Relaxed structures from a DFT study of CH2NCH2CH2N adsorbed on Al/Ni-terminated NiAl(110)

They can include metastable forms and reference structures, such as a clean host or a free molecule. Learned potentials proposed many of the starting structures, and made any amorphous part.

A slab (Al32C3H6N2Ni32), relaxed in rev-vdW-DF2 with the first 32 atoms held:
75
Lattice="9.9787 0 0 -3.3262 9.408 0 0 0 22.5" pbc="T T F"
Ni 0 0 6
Al 2.495 0 6
Ni 4.989 0 6
Al 7.484 0 6
Al -0.832 2.352 6
Ni 1.663 2.352 6
Al 4.158 2.352 6
Ni 6.652 2.352 6
Ni -1.663 4.704 6
Al 0.832 4.704 6
Ni 3.326 4.704 6
Al 5.821 4.704 6
Al -2.495 7.056 6
Ni 0 7.056 6
Al 2.495 7.056 6
Ni 4.989 7.056 6
Al 0.832 1.176 8.037
Ni 3.326 1.176 8.037
Al 5.821 1.176 8.037
Ni 8.316 1.176 8.037
Ni 0 3.528 8.037
Al 2.495 3.528 8.037
Ni 4.989 3.528 8.037
Al 7.484 3.528 8.037
Al -0.832 5.88 8.037
Ni 1.663 5.88 8.037
Al 4.158 5.88 8.037
Ni 6.653 5.88 8.037
Ni -1.663 8.232 8.037
Al 0.832 8.232 8.037
Ni 3.326 8.232 8.037
Al 5.821 8.232 8.037
Ni 1.66 2.365 10.04
Ni -1.657 4.703 10.049
Al 0.844 4.706 10.03
Ni 3.34 4.714 10.009
Al 5.838 4.709 10.019
Al 2.489 7.054 10.01
Ni 4.972 7.055 10.006
Al 7.475 7.052 10.042
Al -0.833 9.384 10.018
Ni 5.005 0.001 10.069
Al 7.484 0.019 10.104
Ni 9.954 0.003 10.056
Al 4.177 2.346 10.052
Al -0.829 2.356 10.085
Ni -0.012 7.015 10.053
Ni 6.686 2.368 10.169
Ni 3.297 1.112 11.929
Ni 5.042 3.574 11.921
Ni 1.728 5.889 11.927
Ni 6.607 5.891 11.928
Ni 3.295 8.129 11.937
Ni 0.223 3.502 11.97
Ni -1.661 8.222 11.965
Al 0.899 1.141 12.123
Ni 8.466 1.113 12.066
Al 2.612 3.501 12.135
Al -0.835 5.947 12.228
Al 4.177 5.86 12.177
Al 0.821 8.188 12.162
Al 5.821 8.19 12.154
Al 5.713 1.103 12.265
Al 7.507 3.529 12.361
N -0.965 4.387 13.228
N 7.758 2.095 13.662
C 6.533 1.391 14.091
H 6.769 0.445 14.609
C -0.941 3.984 14.636
H -0.357 1.876 14.692
C 8.701 2.481 14.749
H 5.915 2.019 14.762
H 0.037 4.196 15.104
H 8.274 4.571 15.182
H 8.228 2.275 15.723

A slab (Al32C3H6N2Ni32), relaxed in rev-vdW-DF2 with the first 32 atoms held:
75
Lattice="9.9787 0 0 -3.3262 9.408 0 0 0 22.5" pbc="T T F"
Ni 0 0 6
Al 2.495 0 6
Ni 4.989 0 6
Al 7.484 0 6
Al -0.832 2.352 6
Ni 1.663 2.352 6
Al 4.158 2.352 6
Ni 6.652 2.352 6
Ni -1.663 4.704 6
Al 0.832 4.704 6
Ni 3.326 4.704 6
Al 5.821 4.704 6
Al -2.495 7.056 6
Ni 0 7.056 6
Al 2.495 7.056 6
Ni 4.989 7.056 6
Al 0.832 1.176 8.037
Ni 3.326 1.176 8.037
Al 5.821 1.176 8.037
Ni 8.316 1.176 8.037
Ni 0 3.528 8.037
Al 2.495 3.528 8.037
Ni 4.989 3.528 8.037
Al 7.484 3.528 8.037
Al -0.832 5.88 8.037
Ni 1.663 5.88 8.037
Al 4.158 5.88 8.037
Ni 6.653 5.88 8.037
Ni -1.663 8.232 8.037
Al 0.832 8.232 8.037
Ni 3.326 8.232 8.037
Al 5.821 8.232 8.037
Ni 9.959 0.002 10.034
Al -0.809 2.372 10.009
Ni 1.665 2.362 10.017
Al 4.168 2.36 10.037
Ni -1.659 4.69 10.014
Al 0.824 4.69 10.022
Ni 3.323 4.716 10.046
Al 5.815 4.709 10.042
Al 7.461 7.038 10.022
Al 2.5 0.001 10.055
Al 7.478 0.01 10.072
Ni 6.668 2.353 10.053
Ni -0.009 7.047 10.052
Al 2.483 7.064 10.098
Ni 4.962 7.061 10.066
Ni 1.68 9.403 10.177
Ni 3.308 1.254 11.925
Ni 8.423 1.279 11.905
Ni 1.596 5.786 11.932
Ni 6.705 5.82 11.932
Ni -1.722 8.188 11.922
Ni 0.013 3.521 11.97
Ni 4.984 3.553 11.976
Ni 3.302 8.291 12.038
Al 0.862 1.171 12.159
Al 2.494 3.536 12.196
Al 7.496 3.528 12.179
Al -0.85 5.845 12.163
Al 4.161 5.861 12.236
Al 0.697 8.192 12.232
Al 5.874 8.226 12.159
Al 5.816 1.267 12.263
N 4.58 7.404 13.275
N 2.649 9.363 13.653
C 1.376 8.747 14.065
H 7.879 0.516 14.343
H 4.061 0.04 14.628
C 3.735 9.238 14.645
H 1.543 7.848 14.683
C 4.271 7.803 14.658
H 3.523 7.12 15.096
H 5.176 7.743 15.288
H 6.697 0.135 15.643

A slab (Al32C3H6N2Ni32), relaxed in rev-vdW-DF2 with the first 32 atoms held:
75
Lattice="9.9787 0 0 -3.3262 9.408 0 0 0 22.5" pbc="T T F"
Ni 0 0 6
Al 2.495 0 6
Ni 4.989 0 6
Al 7.484 0 6
Al -0.832 2.352 6
Ni 1.663 2.352 6
Al 4.158 2.352 6
Ni 6.652 2.352 6
Ni -1.663 4.704 6
Al 0.832 4.704 6
Ni 3.326 4.704 6
Al 5.821 4.704 6
Al -2.495 7.056 6
Ni 0 7.056 6
Al 2.495 7.056 6
Ni 4.989 7.056 6
Al 0.832 1.176 8.037
Ni 3.326 1.176 8.037
Al 5.821 1.176 8.037
Ni 8.316 1.176 8.037
Ni 0 3.528 8.037
Al 2.495 3.528 8.037
Ni 4.989 3.528 8.037
Al 7.484 3.528 8.037
Al -0.832 5.88 8.037
Ni 1.663 5.88 8.037
Al 4.158 5.88 8.037
Ni 6.653 5.88 8.037
Ni -1.663 8.232 8.037
Al 0.832 8.232 8.037
Ni 3.326 8.232 8.037
Al 5.821 8.232 8.037
Ni 0.018 0 10.016
Al 7.49 0.023 10.041
Al -0.829 2.351 10.044
Ni 6.639 2.378 10.03
Al 0.816 4.656 10.036
Al 5.817 4.728 10.011
Ni 8.309 4.695 10.044
Al -0.819 9.385 10.023
Al 4.169 2.336 10.069
Ni 1.691 2.356 10.094
Ni 3.31 4.704 10.109
Ni 0.061 7.021 10.121
Al 2.502 7.05 10.055
Al -2.491 7.07 10.058
Ni 4.967 7.069 10.064
Ni 1.666 9.375 10.084
Ni 5.012 3.631 11.949
Ni 3.33 1.058 11.992
Ni 8.313 1.21 11.976
Ni 6.557 5.911 11.979
Ni -1.598 8.269 12.003
Al 0.824 1.178 12.12
Ni -0.147 3.557 12.062
Ni 1.379 5.628 12.112
Al -1.008 5.918 12.128
Al 4.095 5.995 12.123
Ni 3.471 8.502 12.106
Al 5.801 1.281 12.187
Al 2.629 3.394 12.228
Al 7.427 3.556 12.172
Al 0.963 8.141 12.193
Al 5.896 8.29 12.175
N 2.547 6.958 13
N 1.776 4.396 13.636
C 0.517 3.738 13.962
H 0.662 2.774 14.481
C 2.398 6.687 14.461
H -0.143 4.373 14.578
H 3.546 4.866 14.681
C 2.483 5.172 14.697
H 1.427 7.076 14.82
H 3.191 7.2 15.033
H 2.074 4.898 15.682

A slab (Al32C3H6N2Ni32), relaxed in rev-vdW-DF2 with the first 32 atoms held:
75
Lattice="9.9787 0 0 -3.3262 9.408 0 0 0 22.5" pbc="T T F"
Ni 0 0 6
Al 2.495 0 6
Ni 4.989 0 6
Al 7.484 0 6
Al -0.832 2.352 6
Ni 1.663 2.352 6
Al 4.158 2.352 6
Ni 6.652 2.352 6
Ni -1.663 4.704 6
Al 0.832 4.704 6
Ni 3.326 4.704 6
Al 5.821 4.704 6
Al -2.495 7.056 6
Ni 0 7.056 6
Al 2.495 7.056 6
Ni 4.989 7.056 6
Al 0.832 1.176 8.037
Ni 3.326 1.176 8.037
Al 5.821 1.176 8.037
Ni 8.316 1.176 8.037
Ni 0 3.528 8.037
Al 2.495 3.528 8.037
Ni 4.989 3.528 8.037
Al 7.484 3.528 8.037
Al -0.832 5.88 8.037
Ni 1.663 5.88 8.037
Al 4.158 5.88 8.037
Ni 6.653 5.88 8.037
Ni -1.663 8.232 8.037
Al 0.832 8.232 8.037
Ni 3.326 8.232 8.037
Al 5.821 8.232 8.037
Al 2.489 0.005 10.04
Ni 4.969 0.005 10.022
Al 4.162 2.348 10.05
Al 0.844 4.728 10.033
Ni 3.344 4.699 10.008
Al 5.831 4.699 10.039
Ni 4.999 7.044 10.007
Ni -0.009 7.079 10.02
Al 2.498 7.055 10.038
Al 4.143 9.39 10.036
Ni -0.003 0.012 10.065
Al -0.827 2.345 10.086
Ni 1.646 2.35 10.066
Ni 6.692 2.368 10.106
Ni 8.312 4.652 10.115
Al -2.49 7.047 10.054
Ni 3.294 1.179 11.979
Ni 5.043 3.515 11.956
Ni 6.685 5.822 11.967
Ni 1.705 5.915 11.977
Ni 3.312 8.187 11.976
Ni -1.673 8.261 11.977
Ni 8.153 0.959 12.069
Al 0.816 1.184 12.142
Ni 0.153 3.752 12.057
Al 4.185 5.862 12.145
Al -0.808 5.951 12.142
Al 5.761 1.136 12.155
Al 2.58 3.559 12.153
Al 5.824 8.136 12.151
Al 0.827 8.238 12.165
Al 7.617 3.421 12.384
N -0.578 2.178 13.053
N 7.511 3.601 14.425
C -0.544 2.144 14.529
H 5.511 4.01 14.544
H 8.897 1.252 14.895
H 0.497 2.091 14.903
H -0.553 4.267 14.859
C -1.192 3.4 15.105
C 6.451 3.862 15.09
H 8.654 3.339 16.198
H 6.471 3.941 16.185

A slab (Al32C3H6N2Ni32), relaxed in rev-vdW-DF2 with the first 32 atoms held:
75
Lattice="9.9787 0 0 -3.3262 9.408 0 0 0 22.5" pbc="T T F"
Ni 0 0 6
Al 2.495 0 6
Ni 4.989 0 6
Al 7.484 0 6
Al -0.832 2.352 6
Ni 1.663 2.352 6
Al 4.158 2.352 6
Ni 6.652 2.352 6
Ni -1.663 4.704 6
Al 0.832 4.704 6
Ni 3.326 4.704 6
Al 5.821 4.704 6
Al -2.495 7.056 6
Ni 0 7.056 6
Al 2.495 7.056 6
Ni 4.989 7.056 6
Al 0.832 1.176 8.037
Ni 3.326 1.176 8.037
Al 5.821 1.176 8.037
Ni 8.316 1.176 8.037
Ni 0 3.528 8.037
Al 2.495 3.528 8.037
Ni 4.989 3.528 8.037
Al 7.484 3.528 8.037
Al -0.832 5.88 8.037
Ni 1.663 5.88 8.037
Al 4.158 5.88 8.037
Ni 6.653 5.88 8.037
Ni -1.663 8.232 8.037
Al 0.832 8.232 8.037
Ni 3.326 8.232 8.037
Al 5.821 8.232 8.037
Al 7.522 0.045 9.999
Ni 1.646 2.327 9.998
Al 4.172 2.333 10.039
Al -0.826 2.36 10.021
Al 5.832 4.707 10.045
Ni 8.314 4.7 10.03
Ni -3.292 9.407 10.011
Al -0.814 9.373 10.033
Ni 1.672 9.395 10.048
Ni 6.655 2.343 10.059
Al 0.843 4.687 10.056
Ni 3.353 4.707 10.111
Al -2.479 7.048 10.053
Ni 0.058 7.014 10.134
Al 2.492 7.009 10.118
Ni 4.973 7.062 10.083
Ni 3.287 1.16 11.913
Ni 8.387 1.239 11.942
Ni 3.536 8.284 11.851
Ni -0.035 3.485 11.963
Ni 5.003 3.541 11.956
Ni 6.653 5.856 11.991
Ni -1.622 8.219 11.988
Al 2.503 3.414 12.054
Al 5.919 8.24 12.136
Al 0.845 1.151 12.181
Al 5.806 1.185 12.244
Al 7.474 3.511 12.2
Ni 1.538 5.646 12.183
Al -0.894 5.851 12.167
Al 0.852 8.234 12.195
Al 4.207 5.908 12.312
N 2.303 8.937 13.217
N 2.834 6.037 13.755
C 2.133 4.819 13.915
H 2.787 3.939 14.111
C 2.782 8.499 14.527
H 1.303 4.821 14.633
H 3.862 8.707 14.622
C 2.496 7.023 14.808
H 1.417 6.91 15.025
H 2.278 9.066 15.335
H 3.045 6.739 15.725
